Relaxed structures from a DFT study of Ga on Si's site next to interstitial H in SiO2 (P3221)

They can include metastable forms, forms that only their symmetry keeps from distorting, and reference structures, such as a clean host or a free molecule. Many lattices were held, and may come from another functional. Learned potentials proposed many of the starting structures, and made any amorphous part.

A supercell with the defect (1 Ga, 1 H, 48 O and 23 Si atoms), relaxed in r2SCAN:
73
Lattice="0 -8.5203 -5.416 0 8.5203 -5.416 9.8384 0 -5.416" pbc="T T T"
O 8.16 0.581 -13.801
O 8.691 3.083 -13.248
O 6.369 -1.23 -13.131
Si 9.677 -4.236 -12.667
Si 7.264 -0.011 -12.59
Si 9.583 4.246 -12.584
O 8.763 -3.08 -12.007
O 6.3 1.13 -11.99
O 8.65 5.411 -11.981
O 3.308 -0.6 -11.472
O 5.663 3.631 -11.508
O 8.238 -0.558 -11.416
Si 3.812 -1.987 -10.816
Si 8.713 -1.979 -10.827
Si 6.187 2.263 -10.844
Si 8.7 6.522 -10.797
O 7.673 -6.053 -10.19
O 5.271 -1.755 -10.174
O 7.629 2.497 -10.16
O 2.714 2.67 -10.15
O 2.801 -2.47 -9.654
O 7.731 -2.491 -9.653
O 0.29 1.773 -9.669
O 5.154 1.758 -9.704
O 7.818 6.019 -9.541
Si 8.665 -6.545 -9.015
Si 6.261 -2.296 -9.016
Si 1.325 -2.245 -9.043
Si 3.723 2.041 -9.028
Si 8.653 1.988 -9.019
Si 6.317 6.276 -8.98
O 5.755 -3.711 -8.439
O 0.787 -3.629 -8.406
O 8.17 0.591 -8.369
O 3.123 0.674 -8.443
O 5.709 4.877 -8.426
O 3.84 -5.463 -7.934
O 1.317 -1.111 -7.891
O 8.741 3.125 -7.869
O 3.836 3.151 -7.86
O 6.312 -1.2 -7.823
Si 4.75 -4.29 -7.298
Si 7.237 -0.031 -7.201
Si 2.186 0.092 -7.243
Si 4.807 4.279 -7.228
O 3.76 -3.168 -6.756
O 1.2 1.265 -6.706
O 1.433 -7.375 -6.55
O 6.292 1.137 -6.621
O 3.873 5.418 -6.57
O 0.756 -4.863 -6.072
O 5.746 3.645 -6.08
O 8.171 -0.61 -6.014
O 3.056 -0.357 -5.983
O 0.687 3.695 -5.981
Ga 3.902 -1.857 -5.552
Si 1.286 -6.234 -5.415
Si 6.225 2.242 -5.446
Si 1.23 2.272 -5.439
O 0.372 6.738 -4.855
O 0.346 -1.772 -4.763
O 2.712 2.462 -4.832
O 5.457 -1.607 -4.74
H 2.743 -3.714 -4.406
O 0.267 1.735 -4.257
O 5.193 1.723 -4.327
O 2.723 -2.758 -4.195
Si 3.738 1.958 -3.688
Si 1.241 -2.302 -3.547
O 3.237 0.579 -3.013
O 0.685 -3.669 -2.928
O 1.442 -1.177 -2.431
Si 2.359 0.001 -1.796

A supercell with the defect (1 Ga, 1 H, 48 O and 23 Si atoms), relaxed in HSE06:
73
Lattice="0 -8.5203 -5.416 0 8.5203 -5.416 9.8384 0 -5.416" pbc="T T T"
O 8.166 0.592 -13.792
O 8.703 3.091 -13.256
O 6.376 -1.221 -13.139
Si 9.683 -4.237 -12.667
Si 7.273 -0.011 -12.59
Si 9.591 4.246 -12.583
O 8.775 -3.088 -11.997
O 6.311 1.122 -11.98
O 8.658 5.399 -11.97
O 3.31 -0.616 -11.48
O 5.667 3.617 -11.519
O 8.244 -0.568 -11.426
Si 3.808 -1.996 -10.814
Si 8.712 -1.983 -10.828
Si 6.182 2.256 -10.844
Si 8.696 6.516 -10.797
O 7.66 -6.053 -10.177
O 5.257 -1.757 -10.161
O 7.612 2.497 -10.146
O 2.7 2.673 -10.139
O 2.789 -2.474 -9.663
O 7.72 -2.49 -9.666
O 0.277 1.775 -9.681
O 5.137 1.757 -9.719
O 7.801 6.022 -9.553
Si 8.662 -6.539 -9.015
Si 6.26 -2.29 -9.017
Si 1.322 -2.242 -9.044
Si 3.718 2.047 -9.03
Si 8.649 1.996 -9.018
Si 6.309 6.282 -8.979
O 5.765 -3.7 -8.429
O 0.789 -3.619 -8.398
O 8.179 0.603 -8.36
O 3.124 0.686 -8.436
O 5.711 4.888 -8.414
O 3.849 -5.449 -7.948
O 1.327 -1.104 -7.901
O 8.746 3.136 -7.878
O 3.845 3.157 -7.868
O 6.324 -1.19 -7.835
Si 4.759 -4.288 -7.3
Si 7.247 -0.03 -7.203
Si 2.192 0.092 -7.245
Si 4.813 4.276 -7.227
O 3.778 -3.171 -6.746
O 1.205 1.255 -6.699
O 6.304 1.127 -6.612
O 3.881 5.404 -6.557
O 1.444 -7.384 -6.538
O 0.761 -4.877 -6.085
O 5.751 3.631 -6.09
O 8.178 -0.622 -6.026
O 3.06 -0.373 -5.996
O 0.697 3.687 -5.991
Ga 3.899 -1.861 -5.553
Si 1.284 -6.239 -5.415
Si 6.224 2.235 -5.445
Si 1.227 2.266 -5.44
O 0.334 -1.77 -4.752
O 2.7 2.455 -4.822
O 0.36 6.736 -4.845
O 5.433 -1.61 -4.724
H 2.724 -3.712 -4.406
O 0.253 1.74 -4.268
O 5.181 1.721 -4.339
O 2.708 -2.758 -4.206
Si 3.736 1.963 -3.687
Si 1.239 -2.294 -3.545
O 3.246 0.592 -2.998
O 0.69 -3.654 -2.917
O 1.451 -1.165 -2.441
Si 2.367 0 -1.794

A supercell with the defect (1 Ga, 1 H, 48 O and 23 Si atoms), relaxed in PBEsol:
73
Lattice="0 -8.5203 -5.416 0 8.5203 -5.416 9.8384 0 -5.416" pbc="T T T"
O 8.157 0.556 -13.819
O 8.676 3.066 -13.228
O 6.347 -1.243 -13.12
Si 9.665 -4.235 -12.665
Si 7.251 -0.013 -12.593
Si 9.577 4.245 -12.585
O 8.742 -3.066 -12.022
O 6.279 1.145 -12.013
O 8.637 5.423 -11.998
O 3.311 -0.575 -11.455
O 5.661 3.657 -11.488
O 8.226 -0.537 -11.399
Si 3.815 -1.978 -10.815
Si 8.713 -1.97 -10.825
Si 6.189 2.27 -10.846
Si 8.699 6.527 -10.797
O 7.7 -6.043 -10.206
O 5.288 -1.744 -10.186
O 7.647 2.504 -10.177
O 2.727 2.711 -10.148
O 5.166 1.749 -9.693
O 0.314 1.759 -9.651
O 2.815 -2.478 -9.64
O 7.749 -2.499 -9.632
O 7.824 6.008 -9.533
Si 8.672 -6.555 -9.013
Si 1.326 -2.251 -9.041
Si 6.263 -2.301 -9.012
Si 3.726 2.04 -9.022
Si 8.658 1.98 -9.019
Si 6.309 6.27 -8.987
O 5.753 -3.731 -8.452
O 3.113 0.656 -8.467
O 0.783 -3.65 -8.42
O 8.17 0.568 -8.386
O 5.699 4.857 -8.447
O 3.825 -5.477 -7.907
O 1.301 -1.124 -7.871
O 8.723 3.112 -7.851
O 6.292 -1.209 -7.804
O 3.827 3.129 -7.824
Si 4.741 -4.286 -7.294
Si 7.229 -0.028 -7.2
Si 2.184 0.089 -7.242
Si 4.802 4.281 -7.223
O 3.74 -3.151 -6.772
O 1.193 1.274 -6.715
O 1.432 -7.356 -6.564
O 6.28 1.158 -6.641
O 3.857 5.432 -6.586
O 0.749 -4.84 -6.051
O 5.754 3.677 -6.058
O 8.169 -0.588 -5.999
O 3.064 -0.348 -5.972
O 0.69 3.715 -5.967
Ga 3.901 -1.856 -5.556
Si 1.292 -6.221 -5.41
Si 1.239 2.28 -5.437
Si 6.236 2.255 -5.445
O 0.383 6.748 -4.866
O 0.362 -1.757 -4.778
O 5.458 -1.598 -4.756
O 2.734 2.48 -4.844
H 2.739 -3.75 -4.434
O 5.217 1.721 -4.309
O 2.734 -2.782 -4.203
O 0.289 1.728 -4.239
Si 3.746 1.955 -3.686
Si 1.248 -2.313 -3.554
O 0.68 -3.691 -2.95
O 3.24 0.558 -3.034
O 1.439 -1.193 -2.417
Si 2.359 0.002 -1.798

A supercell with the defect (1 Ga, 1 H, 48 O and 23 Si atoms), relaxed in RPBE:
73
Lattice="0 -8.5203 -5.416 0 8.5203 -5.416 9.8384 0 -5.416" pbc="T T T"
O 8.148 0.543 -13.837
O 8.661 3.056 -13.216
O 6.332 -1.251 -13.104
Si 9.661 -4.238 -12.659
Si 7.242 -0.01 -12.595
Si 9.569 4.243 -12.582
O 8.726 -3.065 -12.027
O 6.267 1.159 -12.026
O 8.622 5.427 -12.001
O 5.665 3.678 -11.469
O 3.3 -0.559 -11.448
O 8.227 -0.522 -11.395
Si 3.809 -1.973 -10.819
Si 8.712 -1.964 -10.826
Si 6.201 2.279 -10.844
Si 8.702 6.534 -10.794
O 7.712 -6.025 -10.22
O 5.292 -1.736 -10.199
O 7.674 2.515 -10.192
O 2.751 2.677 -10.176
O 5.198 1.738 -9.673
O 2.823 -2.487 -9.63
O 7.755 -2.501 -9.623
O 0.324 1.748 -9.643
O 7.841 5.999 -9.518
Si 8.672 -6.558 -9.017
Si 1.326 -2.256 -9.036
Si 6.257 -2.304 -9.014
Si 3.738 2.02 -9.028
Si 8.67 1.972 -9.021
Si 6.316 6.265 -8.982
O 5.746 -3.744 -8.462
O 3.127 0.626 -8.481
O 5.69 4.845 -8.461
O 0.784 -3.666 -8.425
O 8.17 0.551 -8.403
O 3.818 -5.5 -7.883
O 1.29 -1.133 -7.852
O 6.27 -1.212 -7.796
O 3.809 3.115 -7.822
O 8.716 3.098 -7.837
Si 4.735 -4.291 -7.29
Si 7.222 -0.028 -7.204
Si 2.185 0.091 -7.244
Si 4.787 4.278 -7.228
O 3.721 -3.154 -6.781
O 6.269 1.167 -6.653
O 1.194 1.289 -6.726
O 1.399 -7.348 -6.592
O 3.832 5.436 -6.599
O 5.745 3.691 -6.051
O 0.751 -4.826 -6.034
O 8.171 -0.574 -5.995
O 3.075 -0.316 -5.967
O 0.695 3.732 -5.958
Ga 3.926 -1.837 -5.572
Si 1.294 -6.225 -5.415
Si 1.252 2.29 -5.436
Si 6.238 2.262 -5.446
O 0.393 6.761 -4.869
O 0.372 -1.75 -4.791
O 5.493 -1.576 -4.763
O 2.754 2.502 -4.848
H 2.755 -3.72 -4.409
O 5.234 1.712 -4.294
O 2.75 -2.765 -4.17
O 0.312 1.719 -4.23
Si 3.751 1.945 -3.682
Si 1.239 -2.314 -3.55
O 3.232 0.535 -3.05
O 0.67 -3.705 -2.963
O 1.402 -1.197 -2.399
Si 2.34 0.001 -1.803
